Relaxed structures from a DFT study of Mo on Al's site at the 1/2⟨110⟩ edge dislocation in Al (Fm-3m)

They can include metastable forms and reference structures, such as a clean host or a free molecule. Learned potentials proposed many of the starting structures, and made any amorphous part.

The defect in the dipole's cell (Al743Mo), relaxed in PBEsol with the first 506 atoms held:
744
Lattice="44.2214 0 0 0.0733 27.8419 2.4589 0 0 9.8355" pbc="T T T"
Al 5.705 1.381 0.748
Al 17.616 1.38 0.744
Al 8.663 1.494 0.717
Al 11.652 1.538 0.703
Al 14.649 1.497 0.713
Al 29.39 0.795 0.841
Al 26.454 0.918 0.82
Al 23.516 1.069 0.798
Al 44.054 1.094 0.795
Al 2.763 1.239 0.775
Al 20.571 1.227 0.774
Al 29.549 7.71 0.784
Al 32.38 7.662 0.786
Al 35.214 7.672 0.785
Al 38.047 7.735 0.78
Al 26.724 7.805 0.781
Al 40.875 7.838 0.775
Al 23.913 7.932 0.781
Al 43.688 7.966 0.775
Al 2.254 8.104 0.787
Al 21.132 8.079 0.795
Al 18.395 8.247 0.841
Al 4.997 8.258 0.827
Al 7.69 8.405 0.917
Al 15.707 8.394 0.939
Al 10.361 8.413 1.019
Al 13.035 8.398 1.031
Al 7.086 3.719 1.524
Al 16.238 3.718 1.517
Al 10.112 3.793 1.476
Al 13.195 3.79 1.47
Al 33.798 3.027 1.644
Al 27.994 3.139 1.628
Al 30.898 3.052 1.641
Al 36.697 3.073 1.636
Al 39.597 3.172 1.621
Al 25.085 3.265 1.61
Al 42.499 3.298 1.605
Al 1.188 3.435 1.587
Al 22.164 3.411 1.589
Al 4.118 3.578 1.564
Al 19.221 3.568 1.561
Al 30.992 10.008 1.591
Al 28.193 10.083 1.593
Al 25.406 10.202 1.598
Al 0.751 10.38 1.605
Al 22.637 10.352 1.61
Al 3.505 10.539 1.625
Al 19.889 10.521 1.634
Al 25.61 17.272 1.602
Al 22.864 17.443 1.628
Al 20.097 17.596 1.641
Al 6.101 17.719 1.649
Al 17.312 17.719 1.646
Al 8.904 17.8 1.65
Al 11.71 17.828 1.65
Al 14.514 17.8 1.649
Al 6.241 10.697 1.658
Al 17.155 10.689 1.668
Al 8.977 10.79 1.696
Al 11.7 10.8 1.716
Al 14.421 10.78 1.704
Al 11.655 6.036 2.095
Al 8.524 6.027 2.199
Al 14.783 6.018 2.173
Al 5.454 5.922 2.335
Al 17.883 5.912 2.322
Al 32.364 5.342 2.441
Al 29.497 5.393 2.436
Al 35.23 5.352 2.439
Al 38.097 5.42 2.431
Al 26.625 5.492 2.425
Al 40.967 5.527 2.42
Al 23.745 5.62 2.411
Al 43.842 5.652 2.407
Al 2.512 5.784 2.388
Al 20.845 5.761 2.386
Al 26.855 12.482 2.41
Al 24.095 12.63 2.425
Al 21.346 12.799 2.448
Al 24.37 19.717 2.442
Al 22.008 26.727 2.445
Al 4.394 26.88 2.424
Al 19.069 26.879 2.423
Al 7.321 27.003 2.404
Al 16.133 27.007 2.401
Al 4.802 12.976 2.467
Al 18.598 12.964 2.473
Al 7.563 13.094 2.491
Al 10.326 13.146 2.512
Al 13.083 13.143 2.515
Al 15.841 13.085 2.497
Al 21.592 19.866 2.459
Al 18.784 19.995 2.46
Al 7.463 20.091 2.46
Al 10.297 20.148 2.455
Al 13.13 20.15 2.454
Al 15.961 20.096 2.456
Al 27.911 26.417 2.5
Al 24.955 26.569 2.469
Al 22.045 1.147 3.245
Al 1.297 1.166 3.244
Al 4.233 1.311 3.221
Al 19.095 1.305 3.219
Al 7.181 1.444 3.191
Al 16.135 1.446 3.186
Al 10.153 1.526 3.166
Al 13.155 1.528 3.164
Al 30.964 7.679 3.245
Al 33.797 7.66 3.245
Al 36.631 7.697 3.241
Al 28.135 7.753 3.241
Al 39.463 7.782 3.236
Al 25.316 7.866 3.239
Al 42.284 7.9 3.233
Al 0.865 8.034 3.237
Al 22.517 8.003 3.244
Al 25.527 14.91 3.235
Al 30.859 0.752 3.307
Al 27.922 0.852 3.29
Al 24.986 0.992 3.268
Al 3.632 8.179 3.261
Al 19.757 8.16 3.271
Al 6.349 8.34 3.325
Al 17.047 8.333 3.343
Al 22.78 15.08 3.26
Al 20.027 15.244 3.281
Al 6.145 15.385 3.292
Al 17.263 15.379 3.293
Al 8.927 15.467 3.3
Al 11.709 15.494 3.305
Al 14.488 15.464 3.302
Al 26.151 21.96 3.344
Al 23.22 22.108 3.301
Al 20.329 22.245 3.282
Al 5.983 22.359 3.272
Al 8.851 22.444 3.263
Al 14.583 22.448 3.261
Al 17.453 22.364 3.269
Al 11.717 22.477 3.258
Al 9.027 8.428 3.433
Al 11.697 8.394 3.499
Al 14.37 8.41 3.452
Al 11.652 3.796 3.923
Al 2.65 3.506 4.036
Al 20.697 3.488 4.035
Al 17.735 3.647 4
Al 5.596 3.651 4.005
Al 8.59 3.769 3.958
Al 14.726 3.768 3.95
Al 32.348 3.03 4.102
Al 35.247 3.042 4.1
Al 29.447 3.089 4.094
Al 38.147 3.118 4.088
Al 26.541 3.199 4.078
Al 41.047 3.233 4.072
Al 23.627 3.337 4.059
Al 43.952 3.366 4.055
Al 29.592 10.04 4.051
Al 26.798 10.138 4.054
Al 24.019 10.274 4.062
Al 21.261 10.434 4.079
Al 2.13 10.458 4.072
Al 4.874 10.62 4.099
Al 18.521 10.609 4.109
Al 15.787 10.747 4.146
Al 7.609 10.757 4.136
Al 24.239 17.359 4.075
Al 21.483 17.522 4.095
Al 18.706 17.662 4.103
Al 7.502 17.765 4.108
Al 10.307 17.821 4.109
Al 13.113 17.821 4.108
Al 15.914 17.766 4.107
Al 24.828 24.307 4.126
Al 21.895 24.46 4.102
Al 4.472 24.598 4.084
Al 18.979 24.6 4.082
Al 7.372 24.71 4.068
Al 16.072 24.715 4.065
Al 10.271 24.779 4.057
Al 13.17 24.782 4.056
Al 10.341 10.801 4.169
Al 13.059 10.794 4.173
Al 10.096 6.039 4.586
Al 13.213 6.032 4.57
Al 6.968 5.985 4.738
Al 16.353 5.978 4.715
Al 19.376 5.836 4.822
Al 3.973 5.853 4.828
Al 11.724 27.094 4.846
Al 33.797 5.339 4.899
Al 28.062 5.438 4.89
Al 30.931 5.361 4.898
Al 36.663 5.38 4.894
Al 39.532 5.47 4.885
Al 25.187 5.554 4.878
Al 42.403 5.588 4.873
Al 1.063 5.718 4.858
Al 22.299 5.689 4.859
Al 28.239 12.423 4.863
Al 25.473 12.552 4.875
Al 22.72 12.714 4.894
Al 3.424 12.899 4.914
Al 19.973 12.884 4.919
Al 6.181 13.042 4.938
Al 17.221 13.032 4.944
Al 25.742 19.634 4.881
Al 22.986 19.793 4.912
Al 20.191 19.933 4.919
Al 6.047 20.046 4.921
Al 17.374 20.05 4.917
Al 8.88 20.126 4.916
Al 14.546 20.129 4.914
Al 11.713 20.156 4.913
Al 26.432 26.49 4.943
Al 23.481 26.648 4.915
Al 2.931 26.811 4.892
Al 20.538 26.804 4.893
Al 5.857 26.946 4.872
Al 17.601 26.947 4.871
Al 8.787 27.05 4.854
Al 14.664 27.054 4.852
Al 8.945 13.128 4.961
Al 14.462 13.121 4.967
Al 11.705 13.151 4.976
Al 8.663 1.494 5.635
Al 11.652 1.538 5.621
Al 14.649 1.497 5.631
Al 26.454 0.919 5.738
Al 23.516 1.069 5.716
Al 44.054 1.094 5.713
Al 2.763 1.239 5.692
Al 20.571 1.227 5.692
Al 5.705 1.381 5.666
Al 17.616 1.38 5.662
Al 29.549 7.71 5.702
Al 32.38 7.662 5.704
Al 35.214 7.672 5.702
Al 38.047 7.735 5.698
Al 26.724 7.805 5.698
Al 40.875 7.838 5.693
Al 23.913 7.932 5.698
Al 43.688 7.966 5.693
Al 2.254 8.104 5.704
Al 21.132 8.079 5.712
Al 4.997 8.258 5.745
Al 26.903 14.833 5.681
Al 24.154 14.994 5.707
Al 21.405 15.164 5.73
Al 4.758 15.325 5.746
Al 18.647 15.317 5.747
Al 21.772 22.178 5.749
Al 4.548 22.304 5.736
Al 18.89 22.308 5.734
Al 7.418 22.407 5.726
Al 16.018 22.412 5.723
Al 10.284 22.468 5.719
Al 13.15 22.47 5.718
Al 29.39 0.795 5.759
Al 18.395 8.247 5.759
Al 7.69 8.405 5.835
Al 7.536 15.433 5.756
Al 15.876 15.428 5.757
Al 10.318 15.488 5.762
Al 13.099 15.486 5.763
Al 24.678 22.036 5.776
Al 10.361 8.413 5.937
Al 13.035 8.397 5.948
Al 15.707 8.394 5.856
Al 7.086 3.719 6.442
Al 16.238 3.718 6.435
Al 10.112 3.792 6.393
Al 13.195 3.789 6.388
Al 27.994 3.139 6.546
Al 39.597 3.172 6.539
Al 25.085 3.265 6.528
Al 42.499 3.298 6.522
Al 1.188 3.435 6.505
Al 22.164 3.411 6.507
Al 4.118 3.578 6.481
Al 19.221 3.568 6.479
Al 30.992 10.008 6.509
Al 28.193 10.083 6.511
Al 25.406 10.202 6.516
Al 0.751 10.38 6.522
Al 22.637 10.352 6.528
Al 3.505 10.539 6.543
Al 25.61 17.272 6.52
Al 22.864 17.443 6.545
Al 20.435 24.532 6.55
Al 5.922 24.658 6.534
Al 17.525 24.662 6.532
Al 8.822 24.752 6.52
Al 11.72 24.79 6.514
Al 14.621 24.756 6.518
Al 33.798 3.027 6.561
Al 30.898 3.052 6.558
Al 36.697 3.073 6.554
Al 19.889 10.521 6.552
Al 6.241 10.697 6.576
Al 17.155 10.689 6.586
Al 8.977 10.79 6.614
Al 11.7 10.8 6.634
Al 14.421 10.78 6.622
Al 20.097 17.596 6.559
Al 6.101 17.719 6.567
Al 17.312 17.719 6.564
Al 8.904 17.8 6.567
Al 11.71 17.828 6.567
Al 14.514 17.8 6.566
Al 26.307 24.227 6.601
Al 23.359 24.385 6.572
Al 11.655 6.036 7.013
Al 8.525 6.027 7.116
Al 14.782 6.018 7.09
Al 17.883 5.912 7.24
Al 38.097 5.42 7.349
Al 26.625 5.492 7.343
Al 40.967 5.527 7.338
Al 23.745 5.62 7.328
Al 43.842 5.652 7.325
Al 2.512 5.784 7.306
Al 20.845 5.761 7.304
Al 5.454 5.922 7.253
Al 26.855 12.481 7.327
Al 24.095 12.63 7.343
Al 4.394 26.88 7.342
Al 19.069 26.879 7.341
Al 7.321 27.003 7.321
Al 16.133 27.007 7.319
Al 10.255 27.081 7.307
Al 13.195 27.084 7.307
Al 32.364 5.342 7.358
Al 29.497 5.393 7.354
Al 35.23 5.352 7.356
Al 21.346 12.799 7.365
Al 4.802 12.976 7.385
Al 18.598 12.964 7.391
Al 7.563 13.094 7.408
Al 10.326 13.146 7.43
Al 13.083 13.143 7.433
Al 15.841 13.085 7.415
Al 24.37 19.717 7.36
Al 21.592 19.866 7.376
Al 18.784 19.995 7.377
Al 7.463 20.091 7.377
Al 10.297 20.148 7.373
Al 13.13 20.15 7.372
Al 15.961 20.096 7.374
Al 27.911 26.417 7.418
Al 24.955 26.569 7.387
Al 22.008 26.727 7.363
Al 4.233 1.311 8.139
Al 19.095 1.305 8.136
Al 7.181 1.444 8.108
Al 16.135 1.446 8.104
Al 10.153 1.526 8.083
Al 13.154 1.528 8.081
Al 30.859 0.752 8.224
Al 27.922 0.852 8.207
Al 24.986 0.992 8.185
Al 22.045 1.147 8.163
Al 1.297 1.166 8.161
Al 30.964 7.68 8.162
Al 33.797 7.66 8.162
Al 36.631 7.697 8.159
Al 28.135 7.753 8.158
Al 39.463 7.782 8.153
Al 25.316 7.866 8.156
Al 42.284 7.9 8.15
Al 0.865 8.034 8.155
Al 22.518 8.003 8.161
Al 3.632 8.179 8.178
Al 19.757 8.159 8.188
Al 6.349 8.34 8.242
Al 25.527 14.91 8.153
Al 22.78 15.08 8.178
Al 20.027 15.244 8.198
Al 6.145 15.385 8.21
Al 17.263 15.379 8.211
Al 8.927 15.467 8.218
Al 11.709 15.494 8.223
Al 14.488 15.464 8.22
Al 23.22 22.108 8.219
Al 20.329 22.245 8.2
Al 5.983 22.359 8.19
Al 8.851 22.444 8.18
Al 14.583 22.448 8.178
Al 17.453 22.364 8.187
Al 11.717 22.477 8.176
Al 17.047 8.334 8.26
Al 26.151 21.96 8.262
Al 9.026 8.428 8.35
Al 11.697 8.394 8.416
Al 14.37 8.41 8.369
Al 11.652 3.796 8.841
Al 17.735 3.647 8.917
Al 5.597 3.651 8.922
Al 8.59 3.769 8.875
Al 14.726 3.768 8.867
Al 32.348 3.03 9.02
Al 35.247 3.042 9.017
Al 29.447 3.089 9.011
Al 38.147 3.118 9.005
Al 26.541 3.199 8.996
Al 41.047 3.233 8.989
Al 23.627 3.337 8.976
Al 43.952 3.366 8.972
Al 2.649 3.506 8.953
Al 20.697 3.488 8.953
Al 29.592 10.04 8.968
Al 26.798 10.138 8.971
Al 24.019 10.274 8.979
Al 21.261 10.434 8.996
Al 2.13 10.458 8.99
Al 4.874 10.62 9.017
Al 18.522 10.609 9.026
Al 24.239 17.359 8.993
Al 21.483 17.522 9.012
Al 18.706 17.662 9.021
Al 7.502 17.765 9.025
Al 10.307 17.821 9.026
Al 13.113 17.821 9.025
Al 15.914 17.766 9.024
Al 24.828 24.307 9.044
Al 21.895 24.46 9.019
Al 4.472 24.598 9.001
Al 18.979 24.6 8.999
Al 7.372 24.71 8.985
Al 16.072 24.715 8.983
Al 10.271 24.779 8.975
Al 13.17 24.782 8.974
Al 15.787 10.747 9.063
Al 7.609 10.757 9.053
Al 10.341 10.801 9.086
Al 13.059 10.794 9.09
Al 10.095 6.039 9.503
Al 13.213 6.032 9.488
Al 16.352 5.978 9.631
Al 19.376 5.836 9.739
Al 3.973 5.853 9.745
Al 6.968 5.985 9.654
Al 33.797 5.339 9.816
Al 28.062 5.438 9.807
Al 30.931 5.361 9.815
Al 36.663 5.38 9.811
Al 39.532 5.47 9.802
Al 25.187 5.554 9.795
Al 42.403 5.588 9.79
Al 1.063 5.718 9.775
Al 22.299 5.689 9.777
Al 28.239 12.423 9.78
Al 25.473 12.552 9.792
Al 22.72 12.714 9.812
Al 3.424 12.899 9.832
Al 19.973 12.884 9.837
Al 25.742 19.634 9.798
Al 22.986 19.793 9.829
Al 20.191 19.933 9.836
Al 6.047 20.046 9.838
Al 17.374 20.05 9.834
Al 8.88 20.126 9.833
Al 14.546 20.129 9.831
Al 11.713 20.156 9.83
Al 23.481 26.648 9.833
Al 2.931 26.811 9.81
Al 20.538 26.804 9.81
Al 5.857 26.946 9.79
Al 17.601 26.948 9.788
Al 8.787 27.05 9.771
Al 11.724 27.094 9.764
Al 14.664 27.054 9.77
Al 6.181 13.042 9.855
Al 17.221 13.032 9.861
Al 8.945 13.128 9.878
Al 14.462 13.122 9.884
Al 11.705 13.151 9.893
Al 26.432 26.49 9.86
Al 26.903 14.833 10.599
Al 24.154 14.994 10.624
Al 21.405 15.164 10.648
Al 7.418 22.407 10.643
Al 16.018 22.412 10.64
Al 10.284 22.468 10.636
Al 13.15 22.47 10.635
Al 4.758 15.325 10.664
Al 18.647 15.317 10.664
Al 7.536 15.433 10.673
Al 15.876 15.428 10.674
Al 10.318 15.488 10.68
Al 13.099 15.486 10.681
Al 24.677 22.036 10.693
Al 21.772 22.178 10.667
Al 4.548 22.304 10.654
Al 18.89 22.308 10.651
Al 17.525 24.662 11.449
Al 8.822 24.751 11.437
Al 11.72 24.79 11.431
Al 14.621 24.756 11.435
Al 26.307 24.227 11.519
Al 23.359 24.385 11.489
Al 20.435 24.532 11.468
Al 5.922 24.658 11.452
Al 10.255 27.081 12.225
Al 13.195 27.084 12.224
Al 35.275 0.736 0.847
Al 38.198 0.82 0.828
Al 41.125 0.951 0.809
Al 32.335 0.72 0.851
Al 31.08 17.033 1.543
Al 33.802 17.006 1.547
Al 33.799 9.991 1.591
Al 36.607 10.026 1.593
Al 39.402 10.113 1.595
Al 42.194 10.24 1.595
Al 28.341 17.109 1.57
Al 36.526 17.081 1.569
Al 39.234 17.213 1.591
Al 41.972 17.314 1.631
Al 0.519 17.461 1.638
Al 3.304 17.599 1.646
Al 32.461 19.421 2.216
Al 29.783 19.411 2.29
Al 35.133 19.377 2.26
Mo 37.766 19.412 2.344
Al 32.406 12.322 2.395
Al 35.192 12.335 2.402
Al 29.627 12.376 2.399
Al 37.968 12.433 2.406
Al 40.738 12.52 2.417
Al 43.508 12.66 2.427
Al 2.046 12.821 2.445
Al 27.101 19.546 2.392
Al 40.436 19.604 2.425
Al 1.47 26.74 2.442
Al 43.229 19.737 2.452
Al 1.81 19.868 2.464
Al 4.632 19.992 2.463
Al 30.884 26.308 2.531
Al 33.899 26.263 2.534
Al 36.871 26.303 2.516
Al 39.818 26.44 2.482
Al 42.763 26.598 2.46
Al 31.034 14.682 3.195
Al 33.785 14.651 3.193
Al 36.554 14.737 3.209
Al 28.279 14.769 3.211
Al 39.315 14.843 3.23
Al 33.804 0.717 3.31
Al 36.738 0.775 3.298
Al 39.663 0.886 3.276
Al 42.589 1.022 3.26
Al 42.082 14.934 3.251
Al 0.61 15.1 3.268
Al 3.371 15.256 3.282
Al 41.559 21.982 3.3
Al 0.236 22.113 3.29
Al 3.114 22.242 3.28
Al 38.565 21.787 3.381
Al 29.207 21.823 3.471
Al 35.521 21.751 3.54
Al 32.335 21.78 3.618
Al 32.395 9.989 4.049
Al 38.006 10.062 4.05
Al 32.417 17.002 4.003
Al 35.119 16.991 4.016
Al 29.704 17.057 4.014
Al 37.874 17.145 3.987
Al 26.973 17.185 4.046
Al 35.201 9.997 4.051
Al 40.804 10.168 4.053
Al 43.586 10.308 4.057
Al 40.647 17.201 4.075
Al 43.375 17.376 4.096
Al 1.912 17.534 4.1
Al 4.701 17.664 4.107
Al 39.931 24.162 4.126
Al 42.874 24.326 4.113
Al 1.571 24.465 4.098
Al 30.817 24.041 4.219
Al 33.904 24.007 4.233
Al 36.967 24.026 4.196
Al 27.798 24.148 4.164
Al 31.118 19.406 4.698
Al 33.791 19.403 4.673
Al 36.455 19.408 4.707
Al 28.442 19.462 4.808
Al 39.118 19.491 4.801
Al 31.013 12.341 4.858
Al 33.796 12.318 4.858
Al 36.58 12.355 4.857
Al 39.357 12.449 4.863
Al 42.127 12.584 4.881
Al 0.668 12.738 4.896
Al 41.837 19.646 4.894
Al 0.405 19.804 4.917
Al 3.218 19.932 4.923
Al 41.288 26.518 4.923
Al 44.227 26.668 4.907
Al 32.389 26.274 4.996
Al 35.385 26.287 4.989
Al 29.397 26.354 4.979
Al 38.348 26.379 4.955
Al 38.201 0.823 5.747
Al 41.128 0.954 5.726
Al 29.653 14.716 5.663
Al 32.407 14.658 5.653
Al 35.168 14.661 5.661
Al 37.937 14.731 5.669
Al 40.701 14.859 5.702
Al 43.457 15.017 5.723
Al 1.992 15.179 5.734
Al 42.996 22.038 5.746
Al 1.674 22.178 5.742
Al 32.333 0.722 5.772
Al 35.271 0.736 5.766
Al 40.055 21.895 5.792
Al 27.654 21.886 5.851
Al 30.77 21.789 6.018
Al 37.018 21.798 5.979
Al 33.899 21.771 6.063
Al 36.515 17.038 6.425
Al 33.799 9.987 6.509
Al 36.605 10.027 6.51
Al 39.405 10.113 6.511
Al 42.197 10.234 6.513
Al 31.071 17.028 6.465
Al 33.782 17 6.463
Al 28.34 17.11 6.489
Al 39.249 17.154 6.462
Al 41.995 17.3 6.548
Al 3.024 24.534 6.548
Al 0.525 17.458 6.557
Al 3.306 17.599 6.562
Al 38.452 24.116 6.629
Al 41.409 24.255 6.565
Al 0.118 24.397 6.557
Al 32.361 24.015 6.702
Al 35.438 24.017 6.686
Al 29.302 24.08 6.652
Al 32.458 19.423 7.131
Al 35.126 19.381 7.144
Al 29.784 19.411 7.215
Al 32.405 12.322 7.317
Al 35.189 12.327 7.32
Al 29.626 12.376 7.32
Al 37.969 12.4 7.322
Al 40.743 12.509 7.335
Al 43.507 12.661 7.347
Al 37.793 19.426 7.278
Al 27.098 19.546 7.309
Al 2.045 12.821 7.364
Al 40.49 19.585 7.353
Al 43.238 19.733 7.373
Al 1.815 19.866 7.38
Al 4.631 19.991 7.381
Al 36.871 26.327 7.436
Al 39.823 26.454 7.397
Al 42.764 26.599 7.369
Al 1.472 26.74 7.356
Al 30.892 26.304 7.451
Al 33.889 26.269 7.46
Al 31.035 14.687 8.114
Al 33.793 14.658 8.11
Al 36.555 14.687 8.12
Al 28.277 14.769 8.13
Al 39.321 14.785 8.142
Al 33.802 0.719 8.228
Al 36.737 0.77 8.219
Al 39.662 0.886 8.196
Al 42.593 1.025 8.18
Al 42.072 14.948 8.172
Al 0.607 15.107 8.188
Al 3.372 15.257 8.198
Al 41.579 21.993 8.211
Al 0.244 22.117 8.201
Al 3.117 22.242 8.199
Al 38.622 21.852 8.315
Al 29.197 21.824 8.387
Al 35.502 21.732 8.5
Al 32.362 21.772 8.532
Al 32.448 17.021 8.92
Al 35.168 17.006 8.924
Al 29.715 17.06 8.935
Al 37.886 17.051 8.885
Al 32.395 9.99 8.968
Al 35.203 10.003 8.97
Al 38.007 10.063 8.97
Al 40.801 10.174 8.972
Al 43.586 10.307 8.976
Al 26.976 17.184 8.962
Al 40.595 17.235 8.989
Al 43.347 17.394 9.017
Al 1.907 17.532 9.02
Al 4.699 17.663 9.025
Al 39.958 24.199 9.049
Al 42.891 24.339 9.019
Al 1.578 24.47 9.013
Al 30.829 24.03 9.138
Al 36.967 24.041 9.11
Al 27.798 24.148 9.081
Al 33.925 23.993 9.161
Al 31.129 19.408 9.625
Al 33.805 19.414 9.587
Al 36.473 19.33 9.716
Al 28.445 19.46 9.721
Al 31.017 12.345 9.776
Al 33.799 12.324 9.776
Al 36.583 12.363 9.781
Al 39.352 12.458 9.791
Al 42.124 12.591 9.8
Al 0.665 12.743 9.813
Al 39.108 19.524 9.821
Al 41.837 19.686 9.827
Al 0.405 19.801 9.838
Al 3.218 19.931 9.84
Al 41.299 26.531 9.843
Al 44.232 26.672 9.823
Al 32.392 26.269 9.919
Al 35.392 26.282 9.909
Al 29.397 26.351 9.892
Al 38.347 26.379 9.877
Al 29.658 14.721 10.578
Al 32.418 14.669 10.565
Al 35.174 14.668 10.578
Al 37.936 14.785 10.602
Al 40.694 14.871 10.621
Al 43.447 15.028 10.635
Al 1.989 15.181 10.652
Al 40.128 21.932 10.701
Al 43.031 22.063 10.665
Al 1.677 22.179 10.661
Al 37.116 21.72 10.843
Al 27.655 21.885 10.772
Al 30.774 21.791 10.929
Al 33.892 21.764 11.002
Al 38.464 24.082 11.527
Al 41.432 24.269 11.496
Al 0.121 24.403 11.478
Al 3.022 24.533 11.468
Al 32.36 24.015 11.621
Al 35.474 23.976 11.589
Al 29.297 24.081 11.567
